Relaxed point defects in Mg2Al3InTe4Se4 (P2)

Each is one defect in a periodic cell, named by the atoms that it adds and removes. Nearby atoms may have rearranged, and its site needn't be the most stable one. Unless it was free, the lattice is the bulk crystal's, which may come from another functional.

In in place of one Te atom (Al12In5Mg8Se16Te15, charge +3), loosely relaxed in r2SCAN+rVV10:
56
Lattice="0.1186 0 12.1702 0.0593 11.407 6.0851 -11.7978 0 5.8626" pbc="T T T"
Al -2.976 0.157 2.933
Te -1.254 1.728 4.253
In -2.883 3.342 5.948
Mg -5.856 0.061 5.996
Te -4.324 7.602 7.327
Se -7.182 4.565 7.462
Se -1.207 4.603 7.479
Te -4.386 1.757 7.638
Se -1.485 10.114 7.77
In -11.176 3.075 8.314
Mg -8.634 6.098 8.919
Al -2.829 0.171 8.992
Mg -2.872 5.939 9.024
Al -5.798 8.974 9.008
Te -7.115 1.728 10.204
Te -1.217 1.701 10.429
Se -10.278 4.674 10.448
Se -4.255 10.18 10.438
Se -4.491 4.568 10.55
Te -1.457 7.624 10.741
Te -7.289 7.68 10.715
Al -11.737 6.045 11.921
Mg -11.673 0.114 12.011
In -8.666 3.167 12.022
Al -5.756 6 12.026
Mg -5.718 0.047 12.078
In -2.926 3.144 12.072
Te -10.127 7.569 13.299
Te -4.151 7.589 13.37
Se -7.063 4.593 13.487
Se -1.252 4.674 13.571
Te -10.331 1.797 13.723
Se -7.269 9.989 13.69
Se -1.377 10.135 13.724
Te -4.494 1.783 13.899
Al -11.701 8.839 14.923
Al -8.76 0.169 15.073
Mg -8.715 5.878 15.053
Al -5.641 8.83 15.083
Mg -2.897 5.996 15.217
Al -8.303 11.065 15.479
Se -10.266 10.195 16.344
Se -4.158 10.162 16.467
Se -10.408 4.552 16.559
Se -4.494 4.594 16.65
Te -7.392 1.717 16.681
Te -7.256 7.594 16.717
Te -1.313 7.665 16.807
Mg -0.406 10.759 17.727
Al -11.662 6.052 17.915
Al -5.774 5.988 18.171
In -8.986 3.271 18.364
Te -10.056 7.567 19.294
Se -7.247 10.203 19.795
Al -11.579 8.88 20.907
Se -10.078 10.03 22.4

In in place of one Te atom (Al12In5Mg8Se16Te15, charge -1), relaxed in r2SCAN+rVV10:
56
Lattice="0.1186 0 12.1702 0.0593 11.407 6.0851 -11.7978 0 5.8626" pbc="T T T"
Al -2.904 0.109 2.98
Te -1.157 1.673 4.201
Mg -6.009 0.109 5.935
In -2.792 3.228 5.908
Se -7.077 4.656 7.413
Te -4.284 7.649 7.359
Se -1.214 4.61 7.479
In -10.643 1.434 7.573
Te -4.459 1.757 7.577
Se -1.553 9.998 7.73
Mg -8.696 5.943 8.934
Al -2.914 0.184 8.975
Mg -2.856 5.944 9.039
Al -5.819 8.954 9.036
Al -8.862 0.204 9.086
Te -1.344 1.802 10.272
Te -7.083 1.705 10.369
Se -10.325 4.592 10.482
Se -4.314 10.196 10.461
Se -4.492 4.632 10.603
Te -7.352 7.647 10.694
Te -1.459 7.617 10.766
Al -11.667 6.01 11.91
In -8.677 3.226 12.021
Mg -5.767 0.037 12.126
Mg -0.183 0.027 12.055
In -2.864 3.214 12.1
Al -5.79 6.043 12.062
Te -10.164 7.641 13.306
Te -4.233 7.633 13.439
Se -7.081 4.647 13.538
Se -1.164 4.58 13.563
Te -10.34 1.726 13.654
Se -1.412 10.136 13.762
Se -7.324 10.189 13.771
Te -4.403 1.732 13.885
Al -11.687 8.929 15.003
Al -8.776 0.196 15.107
Mg -2.772 5.941 15.089
Mg -8.718 6.006 15.051
Al -5.756 8.97 15.099
Al 0.146 8.927 15.172
Se -10.372 4.682 16.483
Se -10.114 9.977 16.498
Se -4.183 10.177 16.49
Te -7.388 1.823 16.561
Se -4.369 4.617 16.646
Te -7.23 7.618 16.767
Te -1.345 7.57 16.832
Al -11.672 6.013 17.951
Mg -11.614 11.398 18.016
Al -5.68 6.019 18.14
In -9.047 3.357 18.441
Te -10.132 7.553 19.433
Se -7.279 10.168 19.84
Se -10.184 10.161 22.472

In in place of one Te atom (Al12In5Mg8Se16Te15, charge -3), relaxed in r2SCAN+rVV10:
56
Lattice="0.1186 0 12.1702 0.0593 11.407 6.0851 -11.7978 0 5.8626" pbc="T T T"
Al -2.849 0.367 2.83
Te -1.217 1.8 4.34
In -2.864 3.202 6.085
Al 0.04 5.942 6.177
Se -7.19 4.509 7.306
Te -4.357 7.613 7.433
Te -10.349 1.638 7.567
Te -4.397 1.532 7.697
Se -1.404 4.685 7.652
Se -1.405 10.163 7.718
Al -8.772 0.133 9.025
Al -2.728 0.024 9.09
Mg -8.545 5.853 9.147
Al -5.954 9.057 9.074
Al 0.008 8.911 9.198
Mg -3.343 5.809 9.392
Se -4.146 10.3 10.224
Te -7.191 1.808 10.275
Se -5.718 5.283 10.388
Te -1.187 1.484 10.494
Se -10.4 4.545 10.624
In -7.676 7.881 10.712
Te -1.5 7.522 10.798
In -2.843 3.742 11.503
Mg -11.593 11.286 11.908
Mg -11.728 0.063 11.976
Mg -5.645 0.271 12.04
Mg -5.765 11.234 11.97
In -8.709 3.243 12.128
Al 0.087 5.977 12.255
Al -6.354 6.377 12.392
Te -10.242 7.595 13.421
Te -4.251 7.547 13.537
Te -4.18 2.001 13.576
Se -1.155 4.529 13.643
Te -10.349 1.715 13.758
Se -7.206 4.571 13.803
Se -1.279 9.991 13.8
Se -7.311 10.103 13.762
Al -8.641 0.127 14.944
Mg -8.855 5.94 15.175
Mg -2.722 5.873 15.157
Al -5.726 8.909 15.164
Te -7.041 1.639 16.361
Se -10.174 10.114 16.434
Se -4.196 10.139 16.545
Se -10.461 4.54 16.6
Se -4.373 4.591 16.73
Te -7.275 7.581 16.785
Te -1.283 7.577 16.874
In -8.704 3.162 17.977
Al -5.703 6.002 18.176
Te -10.015 7.441 19.424
Se -7.188 10.28 19.565
Al -11.484 8.795 21.055
Se -9.87 10.01 22.436

In in place of one Te atom (Al12In5Mg8Se16Te15, charge +2, atomic moments summing to 0.5 μB), relaxed in r2SCAN+rVV10:
56
Lattice="0.1186 0 12.1702 0.0593 11.407 6.0851 -11.7978 0 5.8626" pbc="T T T"
Al -2.99 0.165 2.965
Te -1.261 1.702 4.281
In -2.87 3.342 5.941
Mg -5.926 0.103 5.979
Te -4.313 7.635 7.331
Se -7.145 4.604 7.382
Se -1.209 4.615 7.483
Te -4.415 1.781 7.628
Se -1.422 10.165 7.837
In -10.608 2.425 8.486
Mg -8.643 6.04 8.897
Al -2.863 0.198 8.992
Mg -2.876 5.958 9.032
Al -5.827 8.978 9.004
Al -8.768 0.106 9.181
Te -7.112 1.797 10.26
Se -10.262 4.596 10.431
Se -4.304 10.192 10.446
Te -1.238 1.671 10.452
Se -4.463 4.597 10.599
Te -7.323 7.662 10.693
Te -1.47 7.608 10.782
Al -11.715 6.015 11.901
Mg -11.703 0.041 11.979
Al -5.769 6.032 12.04
Mg -5.784 0.058 12.071
In -8.642 3.218 12.083
In -2.868 3.188 12.128
Al 0.091 5.99 12.105
Te -10.154 7.594 13.295
Te -4.254 7.681 13.399
Se -7.047 4.64 13.547
Se -1.164 4.57 13.628
Te -10.362 1.773 13.682
Se -7.41 10.203 13.721
Se -1.403 10.126 13.756
Te -4.485 1.767 13.875
Al -11.682 8.853 15.004
Al -8.79 0.18 15.055
Mg -8.726 5.941 15.054
Mg -2.845 5.998 15.086
Al -5.793 8.967 15.075
Se -10.455 4.595 16.484
Se -10.167 10.066 16.463
Se -4.217 10.199 16.455
Te -7.375 1.768 16.58
Se -4.426 4.637 16.612
Te -7.285 7.628 16.736
Te -1.318 7.649 16.805
Mg -0.528 10.648 17.677
Al -5.731 6.033 18.103
In -8.974 3.351 18.244
Te -10.081 7.541 19.31
Se -7.286 10.189 19.79
Al -11.577 8.877 20.915
Se -10.101 10.05 22.41

In in place of one Te atom (Al12In5Mg8Se16Te15, charge -2, atomic moments summing to 0.4 μB), relaxed in r2SCAN+rVV10:
56
Lattice="0.1186 0 12.1702 0.0593 11.407 6.0851 -11.7978 0 5.8626" pbc="T T T"
Al -2.885 0.331 2.845
Te -1.243 1.765 4.343
Mg -5.772 0.001 5.94
In -2.839 3.24 6.067
Al 0.049 5.97 6.17
Se -7.166 4.485 7.236
Te -4.354 7.593 7.427
Te -10.381 1.662 7.581
Se -1.368 4.694 7.644
Se -1.431 10.13 7.749
Te -4.349 1.62 7.753
Al -8.791 0.143 8.999
Al -5.957 9.076 8.983
Al -2.714 0.025 9.094
Mg -8.357 5.793 9.18
Al 0.011 8.908 9.227
Mg -3.324 5.78 9.408
Te -7.198 1.801 10.264
Se -5.843 5.358 10.307
Se -4.22 10.286 10.251
Te -1.178 1.48 10.517
Se -10.313 4.638 10.613
Te -1.468 7.508 10.843
In -7.564 8.042 10.87
In -2.833 3.702 11.521
Mg -11.735 0.04 11.976
Mg -5.652 0.244 12.009
Mg -11.614 11.273 11.959
In -8.75 3.19 12.117
Al -6.398 6.253 12.417
Te -10.243 7.616 13.428
Te -4.311 7.525 13.459
Te -4.2 1.965 13.572
Se -1.159 4.51 13.637
Se -7.29 10.153 13.711
Te -10.391 1.709 13.771
Se -7.239 4.505 13.818
Se -1.285 9.972 13.803
Al -8.667 0.126 14.947
Mg -2.732 5.885 15.112
Al -5.738 8.913 15.12
Mg -8.866 5.938 15.175
Te -7.059 1.652 16.339
Se -10.152 10.112 16.437
Se -4.199 10.117 16.512
Se -10.472 4.544 16.597
Se -4.359 4.589 16.689
Te -7.277 7.593 16.759
Te -1.309 7.572 16.867
In -8.736 3.145 17.96
Al -5.693 5.999 18.121
Al -11.665 5.964 18.161
Te -9.951 7.409 19.519
Se -7.232 10.274 19.541
Al -11.492 8.788 21.072
Se -9.884 10.01 22.457

In in place of one Mg atom (Al12In5Mg7Se16Te16, charge -1), relaxed in r2SCAN+rVV10:
56
Lattice="0.1186 0 12.1702 0.0593 11.407 6.0851 -11.7978 0 5.8626" pbc="T T T"
Al -2.965 0.112 3.002
Te -1.34 1.639 4.367
Mg -5.871 0.036 5.926
In -2.907 3.246 6.016
Al -0.111 6.015 6.328
Se -6.633 4.497 7.176
Te -4.279 7.698 7.293
Te -10.354 1.783 7.597
Te -4.469 1.671 7.701
Se -1.469 4.623 7.729
Se -1.426 10.175 7.731
In -9.064 5.331 8.67
Al -8.803 0.192 8.942
Al -5.932 8.855 8.953
Al -2.872 0.149 9.086
Mg -3.052 6.051 9.147
Te -7.254 1.823 10.297
Te -1.278 1.74 10.432
Se -4.356 10.066 10.366
Te -7.483 7.43 10.498
Se -4.536 4.6 10.668
Se -10.805 4.471 10.83
Te -1.411 7.628 10.784
Mg -5.844 0.135 12.042
Al -5.915 6.024 12.036
In -8.896 3.24 12.058
In -2.814 3.279 12.141
Te -10.21 7.615 13.366
Te -4.319 7.628 13.387
Se -7.174 4.595 13.515
Se -1.092 4.644 13.589
Se -7.362 10.159 13.658
Te -10.391 1.67 13.764
Te -4.395 1.733 13.813
Se -1.406 10.099 13.881
Mg -2.653 6.078 15.04
Al -11.687 8.975 15.014
Al -8.744 0.134 15.071
Mg -8.733 5.968 15.054
Al -5.799 8.974 15.059
Te -7.12 1.72 16.35
Se -10.114 10.162 16.403
Se -4.208 4.628 16.46
Se -4.283 10.18 16.501
Se -10.255 4.628 16.648
Te -7.24 7.605 16.734
Te -1.36 7.649 16.916
Al -5.505 6.026 17.912
Mg -11.65 0.11 18.05
Al -11.588 6.092 18.027
Mg -11.674 11.384 18.085
In -8.518 3.314 18.163
Te -10.099 7.77 19.378
Se -7.298 10.168 19.74
Al -11.595 8.938 21.137
Se -10.059 10.143 22.555

Al in place of one Mg atom (Al25In8Mg15Se32Te32, charge +1), relaxed in r2SCAN+rVV10:
112
Lattice="11.8571 -11.407 0.2225 -11.8571 -11.407 -0.2225 -0.1186 -11.407 -12.1702" pbc="T T T"
Al -0.127 -28.259 -12.16
In -3.082 -19.551 -12.219
In 2.791 -31.013 -12.08
Al 5.782 -28.15 -12.015
Te -4.499 -26.602 -10.905
Te -4.499 -15.187 -10.873
Te 1.425 -15.201 -10.783
Se -1.432 -29.635 -10.697
Te 1.453 -26.666 -10.703
Se -7.566 -24.093 -10.656
Se -1.426 -18.196 -10.716
Se -7.487 -18.123 -10.718
Te -10.606 -21.119 -10.606
Se 4.508 -18.195 -10.607
Se -1.606 -24.066 -10.548
Te -4.634 -21.096 -10.539
Se -1.652 -12.683 -10.529
Se 4.268 -24.049 -10.442
Te 1.281 -21.047 -10.41
Te 7.204 -21.074 -10.299
Al -8.981 -22.696 -9.295
Mg -3.07 -28.263 -9.195
Al -6.015 -25.284 -9.242
Al -3.042 -22.666 -9.179
Mg -3.035 -16.857 -9.172
Al 2.876 -28.193 -9.072
Al -0.084 -25.222 -9.091
Al 5.835 -25.222 -9.054
Al 2.876 -22.623 -9.072
Mg 2.875 -16.857 -9.072
Al -0.09 -13.877 -9.126
Al 8.794 -22.666 -8.966
Te -7.357 -21.12 -7.983
Se -10.475 -18.123 -7.872
Se -4.454 -24.09 -7.838
Te -1.453 -21.075 -7.845
Se -4.5 -12.659 -7.819
Te -1.471 -9.689 -7.829
Se 1.484 -24.049 -7.702
Te 4.47 -21.047 -7.734
Se -4.673 -18.229 -7.67
Te -7.559 -15.259 -7.665
Se 1.461 -12.685 -7.711
Te -1.605 -26.594 -7.494
Se 1.244 -18.195 -7.537
Te -1.605 -15.195 -7.463
Se 7.178 -18.196 -7.428
Te 4.326 -15.201 -7.363
In -8.896 -19.606 -6.288
Mg -5.97 -22.765 -6.193
Al -5.979 -16.852 -6.207
Al -0.03 -28.15 -6.129
Mg -0.056 -22.715 -6.069
In -3.016 -19.573 -6.134
Al -0.062 -16.793 -6.079
Mg -0.064 -11.352 -6.083
Mg 5.868 -22.683 -5.963
In 2.899 -19.546 -6.027
Al 5.866 -16.792 -5.971
In 8.834 -19.551 -5.925
Te -10.345 -15.187 -4.931
Se -7.306 -18.217 -4.754
Te -4.475 -15.204 -4.84
Te 1.485 -15.206 -4.682
Se -1.321 -6.777 -4.692
Se -1.377 -18.195 -4.625
Te 7.41 -15.212 -4.567
Se -7.504 -12.637 -4.567
Se -1.577 -24.073 -4.457
Se 4.564 -18.204 -4.516
Te -4.588 -21.087 -4.442
Se -1.581 -12.677 -4.437
Te 1.339 -9.652 -4.363
Te -4.581 -9.639 -4.42
Te 1.343 -21.058 -4.315
Se 4.346 -12.67 -4.334
Mg -8.93 -16.865 -3.211
Al -5.969 -13.865 -3.166
Al -0.027 -25.273 -3.053
Al -2.993 -22.665 -3.098
Mg -2.994 -16.839 -3.098
Al -2.994 -11.248 -3.099
Al 2.932 -22.643 -2.977
Mg 2.943 -16.864 -2.986
Al -0.019 -13.864 -3.031
Al 2.937 -11.236 -2.997
Mg 8.864 -16.882 -2.876
Al 5.897 -13.865 -2.92
Se -10.334 -12.67 -1.862
Te -1.399 -21.086 -1.754
Se -4.406 -12.677 -1.761
Te -7.326 -9.652 -1.835
Te -1.407 -9.639 -1.777
Te 4.527 -9.651 -1.66
Se -4.61 -18.196 -1.572
Se 1.517 -12.637 -1.63
Te -7.472 -15.207 -1.515
Se 7.447 -12.666 -1.517
Se -4.666 -6.777 -1.505
Se 1.306 -6.798 -1.458
Se 1.319 -18.216 -1.443
Te -1.513 -15.204 -1.356
Te -1.541 -3.806 -1.406
Te 4.358 -15.187 -1.264
In -2.971 -19.572 -0.063
Al -5.925 -16.794 -0.118
Mg -5.923 -11.353 -0.114
Mg -0.017 -22.763 -0.004
Mg 0.002 -11.275 -0.012
Al 0.004 -5.386 -0.004
Mg 5.926 -11.308 0.094
In 2.971 -8.14 0.054

In in place of one Mg atom (Al24In9Mg15Se32Te32, charge +1), relaxed in r2SCAN+rVV10:
112
Lattice="11.8571 -11.407 0.2225 -11.8571 -11.407 -0.2225 -0.1186 -11.407 -12.1702" pbc="T T T"
In -3.079 -19.563 -12.221
In 2.851 -19.563 -12.113
Te -4.504 -26.614 -10.894
Te -4.497 -15.209 -10.877
Te 1.388 -26.571 -10.823
Se -7.365 -18.234 -10.803
Te 1.427 -15.208 -10.78
Se -1.432 -29.639 -10.709
Se -7.57 -24.089 -10.652
Se -1.422 -18.21 -10.716
Te -10.597 -21.103 -10.617
Se 4.506 -18.211 -10.603
Se -1.641 -24.064 -10.547
Te -4.651 -21.088 -10.536
Se -1.646 -12.683 -10.536
Se 4.278 -24.082 -10.43
Te 1.281 -21.073 -10.412
Te 7.205 -21.086 -10.299
Al -8.982 -22.686 -9.295
Mg -3.071 -28.281 -9.193
Al -6.019 -25.283 -9.239
Al -3.062 -22.662 -9.177
Mg -3.036 -16.874 -9.173
In 2.876 -28.167 -9.072
Al -0.115 -25.229 -9.104
Al 2.875 -22.651 -9.072
Mg 2.875 -16.868 -9.072
Al -0.088 -13.876 -9.129
Al 5.866 -25.229 -9.04
Al 8.813 -22.661 -8.967
Te -7.366 -21.104 -7.972
Se -4.461 -24.091 -7.831
Te -1.454 -21.087 -7.845
Se -10.598 -18.234 -7.786
Se -4.465 -12.657 -7.82
Te -1.456 -9.681 -7.832
Se 1.473 -24.082 -7.714
Te 4.469 -21.073 -7.732
Se -4.675 -18.233 -7.657
Se 1.463 -12.682 -7.715
Te -1.61 -26.615 -7.49
Se 1.244 -18.211 -7.542
Te -7.494 -15.164 -7.544
Te -1.602 -15.207 -7.473
Se 7.172 -18.21 -7.429
Te 4.324 -15.209 -7.365
In -8.911 -19.616 -6.25
Mg -5.979 -22.761 -6.193
Al -5.953 -16.853 -6.176
Al -0.06 -28.182 -6.086
Mg -0.059 -22.739 -6.077
In -3.014 -19.587 -6.133
Al -0.06 -16.806 -6.086
Mg -0.062 -11.353 -6.084
Mg 5.874 -22.71 -5.964
In 2.899 -19.562 -6.031
Al 5.864 -16.802 -5.972
In 8.829 -19.562 -5.924
Te -10.363 -15.205 -4.918
Te -4.444 -15.211 -4.813
Se -7.3 -18.221 -4.74
Te 1.482 -15.213 -4.688
Se -1.351 -6.799 -4.652
Se -1.368 -18.214 -4.63
Te 7.41 -15.213 -4.577
Se -7.499 -12.664 -4.566
Se -1.582 -24.084 -4.457
Se 4.562 -18.217 -4.52
Te -4.591 -21.091 -4.44
Se -1.586 -12.681 -4.449
Te -4.583 -9.657 -4.426
Te 1.34 -21.078 -4.326
Se 4.342 -12.677 -4.339
Te 1.339 -9.677 -4.335
Mg -8.928 -16.873 -3.201
Al -5.958 -13.873 -3.154
Al -2.994 -22.673 -3.099
Mg -2.994 -16.877 -3.098
Al -2.994 -11.259 -3.099
Al -0.031 -25.273 -3.044
Al 2.93 -22.666 -2.991
Mg 2.94 -16.873 -2.996
Al -0.03 -13.873 -3.043
Al 2.939 -11.259 -2.983
Mg 8.863 -16.874 -2.876
Al 5.9 -13.866 -2.93
Se -10.331 -12.677 -1.858
Te -7.326 -9.678 -1.862
Te -1.397 -21.091 -1.758
Te -1.405 -9.658 -1.771
Se -4.402 -12.681 -1.748
Se -4.62 -18.214 -1.566
Se 1.511 -12.664 -1.631
Te 4.529 -9.671 -1.648
Se 1.312 -18.221 -1.457
Te -7.47 -15.213 -1.509
Se 7.451 -12.677 -1.517
Se -4.637 -6.799 -1.545
Se 1.307 -6.81 -1.454
Te -1.544 -15.212 -1.384
Te -1.541 -3.806 -1.398
Te 4.375 -15.205 -1.279
In -2.974 -19.586 -0.064
Al -5.928 -16.806 -0.111
Mg -5.926 -11.354 -0.113
Mg -0.009 -22.76 -0.004
Al -0.035 -16.853 -0.02
Mg -0.004 -11.302 -0.01
Al 0.005 -5.395 -0.002
In 2.925 -19.616 0.053
Al 5.929 -16.776 0.112
Mg 5.928 -11.332 0.103

Mg in place of one In atom (Al24In7Mg17Se32Te32, charge -1), relaxed in r2SCAN+rVV10:
112
Lattice="11.8571 -11.407 0.2225 -11.8571 -11.407 -0.2225 -0.1186 -11.407 -12.1702" pbc="T T T"
In -3.094 -19.573 -12.225
Al -0.121 -16.805 -12.166
Mg -0.064 -34.123 -12.128
Mg 5.816 -22.755 -12.055
Al 5.79 -28.228 -12.009
Te -4.51 -26.619 -10.883
Te -4.496 -15.19 -10.893
Te 1.418 -26.631 -10.778
Se -7.353 -18.235 -10.837
Te 1.422 -15.21 -10.774
Se -1.432 -29.598 -10.733
Te -10.516 -21.068 -10.668
Se -1.432 -18.213 -10.716
Se -7.572 -24.078 -10.649
Se 4.498 -18.211 -10.609
Se -1.641 -24.082 -10.534
Te -4.659 -21.097 -10.536
Se -1.634 -12.674 -10.537
Se 4.296 -24.082 -10.416
Te 1.282 -21.095 -10.418
Te 7.216 -21.089 -10.307
Al -9.019 -22.656 -9.32
Mg -3.054 -28.281 -9.186
Al -6.03 -25.269 -9.246
Al -3.06 -22.667 -9.189
Mg -3.065 -16.862 -9.191
Mg 2.92 -28.302 -9.112
Al -0.086 -25.288 -9.135
Al 2.879 -22.671 -9.067
Mg 2.873 -16.868 -9.069
Al -0.091 -13.867 -9.12
Al 5.855 -25.277 -9.007
Al 8.815 -22.667 -8.96
Te -7.397 -21.105 -7.949
Te -1.442 -9.663 -7.86
Se -4.468 -24.085 -7.833
Te -1.462 -21.093 -7.837
Se -10.593 -18.199 -7.769
Se -4.458 -12.662 -7.817
Se 1.461 -24.085 -7.722
Te 4.47 -21.085 -7.725
Se -4.68 -18.215 -7.653
Se 1.466 -12.69 -7.709
Te -7.526 -15.213 -7.596
Te -1.599 -26.624 -7.481
Se 1.25 -18.212 -7.535
Te -1.606 -15.216 -7.477
Se 7.183 -18.215 -7.42
Te 4.328 -15.212 -7.367
In -8.95 -19.573 -6.263
Mg -5.993 -22.75 -6.199
Al -5.987 -16.804 -6.2
Al -0.053 -28.218 -6.088
Mg -0.054 -22.75 -6.082
In -3.024 -19.564 -6.14
Al -0.06 -16.804 -6.081
Mg -0.058 -11.335 -6.101
Mg 5.869 -22.742 -5.957
In 2.903 -19.573 -6.019
Al 5.864 -16.811 -5.971
In 8.834 -19.599 -5.918
Te -10.375 -15.212 -4.915
Te -4.442 -15.216 -4.803
Se -7.298 -18.212 -4.746
Te 1.48 -15.212 -4.685
Se -1.367 -18.214 -4.628
Te 7.41 -15.217 -4.579
Se -7.513 -12.69 -4.572
Se -1.372 -6.808 -4.639
Se 4.545 -18.199 -4.513
Se -1.589 -12.662 -4.465
Se -1.579 -24.085 -4.448
Te -4.585 -21.093 -4.445
Te -4.604 -9.662 -4.421
Te 1.349 -21.105 -4.332
Se 4.35 -12.679 -4.337
Te 1.34 -9.679 -4.334
Mg -8.921 -16.868 -3.212
Al -5.957 -13.866 -3.161
Al -2.987 -22.667 -3.092
Mg -2.983 -16.862 -3.09
Al -0.045 -13.87 -3.052
Al -3.005 -11.259 -3.099
Al -0.017 -25.269 -3.035
Al 2.972 -22.656 -2.961
Al 2.931 -11.264 -2.992
Mg 2.891 -16.894 -2.947
Mg 8.865 -16.875 -2.873
Al 5.896 -13.881 -2.924
Se -10.333 -12.671 -1.855
Te -7.388 -9.661 -1.836
Te -1.405 -9.682 -1.752
Te -1.388 -21.097 -1.746
Se -4.413 -12.673 -1.745
Se -4.615 -18.213 -1.566
Se 1.514 -12.675 -1.643
Te 4.529 -9.688 -1.641
Te -7.469 -15.211 -1.507
Se 7.452 -12.676 -1.525
Se -4.614 -6.785 -1.548
Se 1.306 -18.234 -1.446
Te -1.55 -15.191 -1.388
Se 1.311 -6.804 -1.45
Te -1.537 -3.805 -1.399
Te 4.394 -15.224 -1.281
Mg -5.984 -11.309 -0.153
In -2.952 -19.573 -0.057
Al -5.926 -16.805 -0.115
Al 0.02 -16.821 -0.05
Mg -0.005 -11.348 -0.004
Mg 2.964 -19.488 0.055
In 2.965 -8.168 0.056
